Relaxed structures: I4/mcm W5Si3(110) on Fm-3m BaF2(110)

3 cells of W5Si3(110) on 4 of BaF2(110), with [1-11] along [1-1-2]; the film is strained by +4.8% and +2.0% in the plane and −2.3% along its normal. The learned potential PET-MAD placed the film on the substrate, for up to three pairs of terminations. DFT then relaxed up to 6 Å on each side of the interface, with the rest of the substrate held and the rest of the film rigid, and the same atoms of each slab alone.

The strained slab of I4/mcm W5Si3(110) alone (36 Si and 60 W atoms), relaxed in r2SCAN+rVV10:
96
Lattice="4.3524 6.1552 0 -13.0572 6.1552 0 0 0 25.6" pbc="T T F"
Si -5.982 5.016 6.562
Si 1.272 7.068 6.562
Si -8.883 9.12 6.562
W -3.511 3.691 6.842
W 1.701 4.288 6.841
W 3.743 5.743 6.842
W -8.454 6.34 6.841
W -6.412 7.794 6.842
W -1.2 8.391 6.841
W -1.08 2.26 7.698
W -0.727 5.72 7.698
W -3.981 6.364 7.698
W -10.882 7.771 7.698
W -3.628 9.823 7.698
W -6.883 10.467 7.698
W -3.794 1.947 9.02
Si 0.729 3.62 8.973
W -5.268 3.982 9.021
Si -2.535 4.36 8.972
Si -9.427 5.671 8.973
W 1.986 6.034 9.021
W -6.695 6.051 9.02
Si -12.691 6.412 8.972
Si -2.173 7.723 8.973
W -8.17 8.086 9.021
Si -5.437 8.463 8.972
W -9.597 10.154 9.02
W -1.051 2.329 10.294
W -0.757 5.651 10.295
W -3.953 6.432 10.294
W -10.912 7.703 10.295
W -3.659 9.755 10.295
W -6.854 10.536 10.294
W -3.344 3.807 11.307
W 1.536 4.174 11.308
Si -5.982 5.016 11.266
W 3.91 5.858 11.307
W -8.62 6.226 11.308
Si 1.272 7.068 11.266
W -6.246 7.91 11.307
W -1.366 8.278 11.308
Si -8.884 9.12 11.266
Si 0.547 1.939 12.316
Si -0.904 3.99 12.315
Si -11.06 6.041 12.315
Si -2.355 6.042 12.316
Si -3.806 8.093 12.315
Si -5.256 10.146 12.316
W -1.894 1.752 13.292
W -7.17 4.175 13.293
W -4.795 5.856 13.292
W 0.084 6.227 13.293
W -10.071 8.279 13.293
W -7.697 9.959 13.292
Si -4.531 2.966 13.388
Si 2.723 5.018 13.388
Si -7.433 7.069 13.388
W 0.688 3.574 14.318
W -2.494 4.403 14.319
W -9.467 5.626 14.318
W -12.65 6.454 14.319
W -2.213 7.678 14.318
W -5.396 8.506 14.319
W -3.802 1.933 15.58
Si -1.118 2.296 15.649
W -5.26 3.996 15.579
Si -0.682 5.676 15.649
W -6.703 6.037 15.58
W 1.994 6.048 15.579
Si -4.019 6.4 15.649
Si -10.838 7.728 15.649
W -8.161 8.1 15.579
Si -3.584 9.779 15.649
W -9.605 10.14 15.58
Si -6.921 10.503 15.649
W 0.769 3.63 17.011
W -2.57 4.345 17.011
W -9.387 5.682 17.011
W -12.726 6.397 17.011
W -2.133 7.734 17.011
W -5.472 8.449 17.011
W -1.925 1.724 17.932
Si -4.529 2.966 17.935
W -7.125 4.202 17.93
Si 2.725 5.018 17.935
W -4.827 5.827 17.932
W 0.13 6.253 17.93
Si -7.43 7.07 17.935
W -10.026 8.305 17.93
W -7.728 9.931 17.932
Si 0.551 1.938 18.97
Si -0.903 3.989 18.97
Si -11.059 6.04 18.97
Si -2.351 6.042 18.97
Si -3.804 8.092 18.97
Si -5.253 10.145 18.97

The interface (36 Ba, 72 F, 36 Si and 60 W atoms), relaxed in r2SCAN+rVV10:
204
Lattice="4.3524 6.1552 0 -13.0572 6.1552 0 0 0 46.08" pbc="T T F"
F -2.176 1.424 6.814
F -6.527 4.73 6.803
F -2.175 4.73 6.803
F 2.177 4.73 6.803
F -10.881 7.579 6.814
F -6.528 7.579 6.814
F -2.176 7.579 6.814
F -6.527 10.885 6.803
Ba -0.001 0 6.891
Ba -8.706 6.155 6.891
Ba -4.354 6.155 6.891
Ba -0.001 6.155 6.891
F 0 1.529 8.948
Ba -6.531 3.079 8.869
Ba -2.179 3.079 8.869
Ba 2.174 3.079 8.869
F -8.706 4.629 8.947
F -4.354 4.629 8.947
F -0.001 4.629 8.947
F -8.705 7.684 8.948
F -4.352 7.684 8.948
F 0 7.684 8.948
Ba -6.531 9.234 8.869
F -8.706 10.784 8.947
Ba -0.002 0 11.143
F -2.177 1.545 11.111
F -6.528 4.61 11.111
F -2.175 4.61 11.111
F 2.177 4.61 11.111
Ba -8.707 6.156 11.143
Ba -4.354 6.156 11.143
Ba -0.002 6.156 11.143
F -10.882 7.7 11.111
F -6.53 7.7 11.111
F -2.177 7.7 11.111
F -6.528 10.765 11.111
F 0 1.539 13.309
Ba -6.529 3.078 13.309
Ba -2.176 3.078 13.309
Ba 2.176 3.078 13.309
F -8.705 4.616 13.309
F -4.352 4.616 13.309
F 0 4.616 13.309
F -8.705 7.694 13.309
F -4.352 7.694 13.309
F 0 7.694 13.309
Ba -6.529 9.233 13.309
F -8.705 10.772 13.309
Ba 0 0 15.485
F -2.176 1.539 15.485
F -6.529 4.616 15.485
F -2.176 4.616 15.485
F 2.176 4.616 15.485
Ba -8.705 6.155 15.485
Ba -4.352 6.155 15.485
Ba 0 6.155 15.485
F -10.881 7.694 15.485
F -6.529 7.694 15.485
F -2.176 7.694 15.485
F -6.529 10.772 15.485
F 0 1.539 17.661
Ba -6.529 3.078 17.661
Ba -2.176 3.078 17.661
Ba 2.176 3.078 17.661
F -8.705 4.616 17.661
F -4.352 4.616 17.661
F 0 4.616 17.661
F -8.705 7.694 17.661
F -4.352 7.694 17.661
F 0 7.694 17.661
Ba -6.529 9.233 17.661
F -8.705 10.772 17.661
F -2.176 1.562 19.837
F -2.175 4.638 19.805
Ba -4.358 6.16 19.835
Ba 4.348 6.155 19.839
F -10.886 7.695 19.835
F -6.534 7.724 19.844
F -2.181 7.693 19.824
F -6.528 10.79 19.815
F -6.54 4.611 19.868
F 2.169 4.603 19.879
Ba -8.708 6.17 19.868
Ba 0 6.165 19.863
F -4.437 7.742 21.949
F -0.077 1.583 21.953
Ba -2.17 3.122 21.965
F -4.306 4.635 22.05
F -8.634 7.753 22.001
F 0.068 7.759 21.98
Ba -2.196 9.196 22.047
Ba -6.524 9.28 21.984
F -8.77 4.684 22.117
F -0.061 4.675 22.107
Ba -10.9 9.185 22.075
F -8.67 10.792 22.073
F -2.187 7.032 23.517
F -10.891 7.038 23.586
F -2.188 1.612 24.033
F -6.538 4.719 23.982
F 2.128 4.706 24.034
Ba -4.508 6.227 24.106
Ba 4.166 6.227 24.12
F -6.515 7.771 24.062
Ba -8.555 6.277 24.231
Ba 0.123 6.29 24.207
F -1.872 4.634 25.305
F -6.137 10.779 25.333
Si -0.206 2.602 27.036
Si -1.681 4.644 26.993
Si -4.451 8.802 26.974
Si -6.025 10.816 27.027
Si -11.83 6.778 27.067
Si -3.032 6.82 27.115
Si -5.282 3.667 27.901
Si 2.01 5.718 27.902
Si -8.152 7.789 27.882
W -2.742 2.317 28.019
W -7.791 4.924 28.002
W -5.611 6.493 28.024
W -0.574 6.998 28.009
W -10.705 9.062 28.019
W -8.543 10.656 28.022
W 0.046 4.391 28.887
W -3.311 4.97 28.89
W -10.089 6.447 28.886
W -6.195 9.08 28.877
W -0.397 0.944 28.972
W -2.894 8.504 28.968
Si 1.494 2.261 30.274
W -4.613 2.596 30.295
Si -1.874 3.073 30.269
Si -8.675 4.341 30.265
W -5.944 4.724 30.295
W 2.684 4.682 30.292
Si -1.391 6.322 30.27
W -7.459 6.742 30.294
W 1.343 6.797 30.296
Si -4.755 7.142 30.278
W -8.868 8.81 30.294
Si -7.645 11.203 30.266
W -0.301 0.989 31.612
W -0.051 4.305 31.584
W -3.213 5.087 31.583
W -10.22 6.329 31.561
W -2.97 8.411 31.61
W -6.109 9.208 31.57
Si -5.264 3.671 32.521
Si 1.99 5.723 32.521
Si -8.165 7.775 32.521
W -2.625 2.46 32.614
W -7.899 4.885 32.614
W -5.527 6.563 32.614
W -0.645 6.937 32.614
W -10.801 8.989 32.614
W -8.428 10.666 32.614
Si -0.185 2.644 33.587
Si -1.636 4.697 33.588
Si -11.791 6.749 33.588
Si -3.087 6.748 33.587
Si -4.537 8.8 33.588
Si -5.989 10.851 33.587
W -4.073 4.512 34.565
W 0.802 4.881 34.566
Si -6.714 5.725 34.63
W 3.181 6.564 34.565
W -9.353 6.933 34.566
Si 0.54 7.777 34.63
W -6.975 8.616 34.565
W -2.099 8.985 34.566
Si -9.615 9.828 34.63
W 1.434 2.247 35.599
W -1.798 3.04 35.602
W -8.722 4.299 35.599
W -1.468 6.35 35.599
W -4.7 7.144 35.602
W -7.601 11.247 35.602
Si -0.358 0.985 36.901
W -4.535 2.642 36.863
Si -0.006 4.302 36.902
W -5.992 4.698 36.861
W 2.719 4.694 36.863
Si -3.259 5.088 36.901
Si -10.162 6.353 36.902
W -7.437 6.746 36.863
W 1.262 6.75 36.861
Si -2.908 8.405 36.902
W -8.893 8.802 36.861
Si -6.161 9.192 36.901
W 1.536 2.321 38.217
W -1.9 2.965 38.216
W -8.62 4.373 38.217
W -1.365 6.424 38.217
W -4.802 7.069 38.216
W -7.703 11.172 38.216
W -4.237 4.388 39.033
W 0.969 4.997 39.035
W 3.017 6.44 39.033
W -9.186 7.049 39.035
W -7.138 8.492 39.033
W -1.932 9.101 39.035
Si -6.712 5.722 39.277
Si 0.542 7.774 39.277
Si -9.613 9.825 39.277

The strained slab of I4/mcm W5Si3(110) alone (36 Si and 60 W atoms), relaxed in r2SCAN+rVV10:
96
Lattice="4.3524 6.1552 0 -13.0572 6.1552 0 0 0 25.6" pbc="T T F"
Si -1.644 4.722 6.671
Si -11.8 6.774 6.671
Si -4.546 8.826 6.671
Si -0.193 2.671 6.754
Si -3.095 6.774 6.754
Si -5.996 10.877 6.754
Si -5.271 3.696 7.583
Si 1.983 5.748 7.583
Si -8.173 7.8 7.583
W -2.712 2.455 7.7
W -7.829 4.938 7.701
W -5.613 6.559 7.7
W -0.575 6.99 7.702
W -10.731 9.042 7.701
W -8.515 10.662 7.7
W -0.396 0.913 8.627
W 0.009 4.428 8.627
W -3.298 5.016 8.627
W -10.147 6.48 8.626
W -2.893 8.532 8.626
W -6.199 9.12 8.627
Si 1.487 2.298 9.965
W -4.591 2.645 9.986
Si -1.875 3.042 9.965
Si -8.668 4.349 9.965
W -5.952 4.746 9.985
W 2.663 4.697 9.986
Si -1.415 6.401 9.965
W -7.493 6.749 9.986
W 1.302 6.798 9.985
Si -4.777 7.145 9.965
W -8.853 8.85 9.985
Si -7.678 11.249 9.965
W -0.309 1.018 11.276
W -0.08 4.323 11.277
W -3.21 5.121 11.276
W -10.235 6.375 11.277
W -2.981 8.426 11.277
W -6.112 9.224 11.276
Si -5.272 3.696 12.214
Si 1.982 5.748 12.214
Si -8.174 7.799 12.214
W -2.634 2.484 12.308
W -7.908 4.91 12.307
W -5.536 6.588 12.308
W -0.654 6.961 12.307
W -10.81 9.013 12.307
W -8.437 10.691 12.308
Si -0.194 2.669 13.281
Si -1.645 4.721 13.282
Si -11.8 6.773 13.282
Si -3.096 6.772 13.281
Si -4.546 8.825 13.282
Si -5.997 10.876 13.281
W -4.082 4.537 14.259
W 0.793 4.906 14.26
Si -6.723 5.749 14.324
W 3.172 6.588 14.259
W -9.362 6.958 14.26
Si 0.531 7.801 14.324
W -6.984 8.64 14.259
W -2.108 9.009 14.26
Si -9.624 9.853 14.324
W 1.425 2.271 15.293
W -1.807 3.065 15.296
W -8.731 4.323 15.293
W -1.477 6.375 15.293
W -4.709 7.168 15.296
W -7.61 11.272 15.296
Si -0.367 1.009 16.595
W -4.544 2.667 16.557
Si -0.015 4.326 16.596
W -6 4.723 16.555
W 2.71 4.718 16.557
Si -3.268 5.113 16.595
Si -10.171 6.378 16.596
W -7.446 6.77 16.557
W 1.254 6.775 16.555
Si -2.917 8.43 16.596
W -8.902 8.826 16.555
Si -6.17 9.216 16.595
W 1.527 2.345 17.91
W -1.909 2.99 17.91
W -8.628 4.397 17.91
W -1.374 6.449 17.91
W -4.81 7.093 17.91
W -7.712 11.197 17.91
W -6.293 2.97 18.729
W -4.245 4.413 18.727
W 0.961 5.022 18.729
W 3.009 6.465 18.727
W -9.195 7.074 18.729
W -7.147 8.516 18.727
Si -6.72 5.746 18.971
Si 0.534 7.798 18.971
Si -9.622 9.85 18.971

The interface (36 Ba, 72 F, 36 Si and 60 W atoms), relaxed in r2SCAN+rVV10:
204
Lattice="4.3524 6.1552 0 -13.0572 6.1552 0 0 0 46.08" pbc="T T F"
F -2.176 1.424 6.679
F -6.527 4.73 6.669
F -2.175 4.73 6.669
F 2.177 4.73 6.669
F -10.881 7.579 6.679
F -6.528 7.579 6.679
F -2.176 7.579 6.679
F -6.527 10.885 6.669
Ba -0.001 0 6.757
Ba -8.706 6.155 6.757
Ba -4.354 6.155 6.757
Ba -0.001 6.155 6.757
Ba -6.531 3.079 8.734
Ba -2.179 3.079 8.734
Ba 2.174 3.079 8.734
Ba -6.531 9.234 8.734
F 0 1.529 8.814
F -8.706 4.629 8.813
F -4.354 4.629 8.813
F -0.001 4.629 8.813
F -8.705 7.684 8.814
F -4.352 7.684 8.814
F 0 7.684 8.814
F -8.706 10.784 8.813
Ba -0.002 0 11.008
F -2.177 1.545 10.976
F -6.528 4.61 10.976
F -2.175 4.61 10.976
F 2.177 4.61 10.976
Ba -8.707 6.156 11.008
Ba -4.354 6.156 11.008
Ba -0.002 6.156 11.008
F -10.882 7.7 10.976
F -6.53 7.7 10.976
F -2.177 7.7 10.976
F -6.528 10.765 10.976
F 0 1.539 13.174
Ba -6.529 3.078 13.174
Ba -2.176 3.078 13.174
Ba 2.176 3.078 13.174
F -8.705 4.616 13.174
F -4.352 4.616 13.174
F 0 4.616 13.174
F -8.705 7.694 13.174
F -4.352 7.694 13.174
F 0 7.694 13.174
Ba -6.529 9.233 13.174
F -8.705 10.772 13.174
Ba 0 0 15.35
F -2.176 1.539 15.35
F -6.529 4.616 15.35
F -2.176 4.616 15.35
F 2.176 4.616 15.35
Ba -8.705 6.155 15.35
Ba -4.352 6.155 15.35
Ba 0 6.155 15.35
F -10.881 7.694 15.35
F -6.529 7.694 15.35
F -2.176 7.694 15.35
F -6.529 10.772 15.35
F 0 1.539 17.526
Ba -6.529 3.078 17.526
Ba -2.176 3.078 17.526
Ba 2.176 3.078 17.526
F -8.705 4.616 17.526
F -4.352 4.616 17.526
F 0 4.616 17.526
F -8.705 7.694 17.526
F -4.352 7.694 17.526
F 0 7.694 17.526
Ba -6.529 9.233 17.526
F -8.705 10.772 17.526
Ba 0.007 0.034 19.678
F -2.17 1.538 19.693
F -6.528 4.607 19.699
F -2.143 4.614 19.721
F 2.198 4.634 19.679
Ba -8.695 6.126 19.676
Ba -4.355 6.133 19.737
Ba 0.007 6.166 19.736
F -10.826 7.721 19.723
F -6.535 7.682 19.682
F -2.206 7.681 19.713
F -6.565 10.75 19.721
F 0.121 1.655 21.772
F -8.793 4.511 21.773
Ba -2.143 3.066 21.91
F -4.317 4.57 21.876
F -8.639 7.603 21.898
F -0.031 7.714 21.881
Ba -6.59 9.2 21.855
Ba -2.203 9.207 21.915
Ba -10.785 9.285 21.853
F -8.73 10.878 21.902
F 0.166 4.677 22.015
F -4.517 7.609 22.025
F -2.128 1.11 23.619
F -6.563 4.924 23.687
F -2.099 4.673 23.905
Ba -8.874 5.926 23.937
Ba -12.838 6.411 23.946
F -2.237 7.572 23.891
F -10.714 7.732 23.861
F -6.648 10.754 23.873
Ba -4.261 5.972 24.104
Ba -0.079 6.281 24.106
F 2.744 4.655 24.878
F -6.849 7.487 24.88
Si -4.21 2.97 26.577
Si 2.97 4.883 26.552
Si -7.062 7.208 26.556
Si 0.878 1.92 27.323
Si -2.044 6.043 27.327
Si -4.94 10.166 27.318
W -1.774 3.18 27.461
W -9.572 6.773 27.522
W -2.297 8.899 27.46
W -7.549 11.475 27.516
W 0.487 4.691 27.565
W -4.568 7.4 27.568
W -1.212 0.607 28.295
W -4.14 4.798 28.339
W -7.2 5.32 28.3
W 0.059 7.289 28.341
W -7.001 8.873 28.368
W -10.128 9.372 28.362
Si -2.509 2.549 29.697
W 0.189 2.983 29.701
Si -5.91 3.372 29.698
W -1.377 4.974 29.695
W -9.926 5.074 29.707
Si 1.399 5.39 29.72
Si -5.468 6.698 29.726
W -11.55 7.017 29.711
W -2.697 7.109 29.698
Si -8.782 7.49 29.721
W -4.259 9.105 29.7
Si -8.35 10.762 29.717
W -4.083 4.63 30.987
W -7.244 5.405 30.996
W 3.175 6.681 30.997
W 0.014 7.454 30.986
W -6.96 8.756 31.026
W -10.164 9.492 31.025
Si 0.856 1.941 31.948
Si -2.034 6.041 31.941
Si -4.926 10.15 31.948
W -1.769 3.154 32.031
W 0.603 4.832 32.032
W -9.552 6.883 32.032
W -4.67 7.257 32.031
W -2.298 8.935 32.032
W -7.572 11.361 32.031
Si -4.211 2.965 33.005
Si -5.661 5.017 33.006
Si 3.043 5.016 33.005
Si -7.112 7.068 33.005
Si 1.593 7.069 33.006
Si -8.563 9.121 33.006
W -0.32 1.099 33.982
W -8.101 4.831 33.982
W -3.222 5.202 33.982
W -0.847 6.883 33.982
W -11.003 8.934 33.982
W -6.124 9.306 33.982
Si -0.583 3.993 34.078
Si -10.739 6.045 34.078
Si -3.485 8.097 34.078
W -2.617 2.558 35.013
W -5.801 3.371 35.015
W 1.453 5.423 35.015
W -5.518 6.661 35.013
W -8.702 7.474 35.015
W -8.42 10.764 35.013
Si -1.103 0.55 36.317
W 0.106 2.941 36.279
Si -4.005 4.653 36.317
W -10.05 4.993 36.279
W -1.271 5.039 36.282
Si -7.31 5.375 36.315
W -2.796 7.045 36.279
W -11.426 7.091 36.282
Si -0.056 7.426 36.315
Si -6.907 8.757 36.317
W -4.172 9.143 36.282
Si -10.212 9.478 36.315
W -2.646 2.715 37.701
W -5.77 3.208 37.7
W 1.484 5.259 37.7
W -5.547 6.818 37.701
W -8.671 7.311 37.7
W -8.449 10.922 37.701
W -0.295 1.157 38.544
W -8.119 4.773 38.542
W -3.196 5.261 38.544
W -0.865 6.825 38.542
W -11.02 8.877 38.542
W -6.098 9.364 38.544
Si -0.581 3.988 38.66
Si -10.736 6.04 38.66
Si -3.482 8.092 38.66
Si -5.659 5.011 39.462
Si 1.595 7.063 39.462
Si -8.561 9.115 39.462

The strained slab of I4/mcm W5Si3(110) alone (36 Si and 60 W atoms), relaxed in r2SCAN+rVV10:
96
Lattice="4.3524 6.1552 0 -13.0572 6.1552 0 0 0 25.92" pbc="T T F"
Si -4.197 2.96 6.547
Si 3.057 5.012 6.55
Si -7.099 7.064 6.55
Si 0.88 1.935 7.256
Si -2.022 6.038 7.257
Si -4.922 10.141 7.256
W -1.739 3.231 7.456
W 0.599 4.743 7.456
W -9.557 6.794 7.456
W -4.64 7.333 7.457
W -2.302 8.846 7.456
W -7.542 11.437 7.457
W -1.228 0.677 8.301
W -4.129 4.778 8.301
W -7.166 5.244 8.301
W 0.086 7.298 8.301
W -7.029 8.884 8.301
W -10.069 9.347 8.301
W 0.225 2.999 9.644
W -1.365 4.974 9.644
W -9.93 5.051 9.644
W -11.522 7.025 9.643
W -2.677 7.102 9.644
W -4.267 9.077 9.644
Si -2.524 2.585 9.671
Si -5.871 3.335 9.671
Si 1.383 5.388 9.67
Si -5.426 6.688 9.67
Si -8.773 7.44 9.67
Si -8.327 10.791 9.67
W -4.062 4.631 10.953
W -7.233 5.392 10.953
W 3.191 6.683 10.953
W 0.02 7.444 10.953
W -6.964 8.735 10.953
W -10.135 9.496 10.953
Si 0.88 1.934 11.894
Si -2.022 6.038 11.894
Si -4.923 10.142 11.894
W -1.756 3.148 11.984
W 0.616 4.826 11.985
W -9.539 6.878 11.985
W -4.657 7.252 11.984
W -2.285 8.93 11.985
W -7.559 11.355 11.984
Si -4.198 2.959 12.958
Si -5.648 5.012 12.959
Si 3.056 5.011 12.958
Si -7.099 7.063 12.958
Si 1.606 7.064 12.959
Si -8.55 9.115 12.959
W -0.307 1.093 13.935
W -8.088 4.825 13.935
W -3.209 5.197 13.935
W -0.834 6.877 13.935
W -10.99 8.929 13.935
W -6.111 9.3 13.935
Si -0.57 3.987 14.03
Si -10.726 6.039 14.03
Si -3.472 8.091 14.03
W -2.604 2.552 14.966
W -5.788 3.365 14.968
W 1.466 5.417 14.968
W -5.506 6.655 14.966
W -8.69 7.469 14.968
W -8.407 10.759 14.966
W 0.119 2.936 16.232
W -10.037 4.987 16.232
W -1.258 5.034 16.235
W -2.783 7.039 16.232
W -11.413 7.086 16.235
W -4.159 9.137 16.235
Si -1.09 0.544 16.27
Si -3.992 4.648 16.27
Si -7.297 5.369 16.268
Si -0.043 7.421 16.268
Si -6.894 8.751 16.27
Si -10.199 9.473 16.268
W -2.633 2.709 17.654
W -5.757 3.202 17.653
W 1.497 5.254 17.653
W -5.534 6.813 17.654
W -8.658 7.306 17.653
W -8.436 10.916 17.654
W -0.282 1.152 18.497
W -8.106 4.768 18.495
W -3.183 5.255 18.497
W -0.852 6.819 18.495
W -11.007 8.871 18.495
W -6.085 9.359 18.497
Si -0.568 3.982 18.612
Si -10.723 6.034 18.612
Si -3.469 8.086 18.612
Si -5.646 5.006 19.415
Si 1.607 7.057 19.415
Si -8.548 9.109 19.415
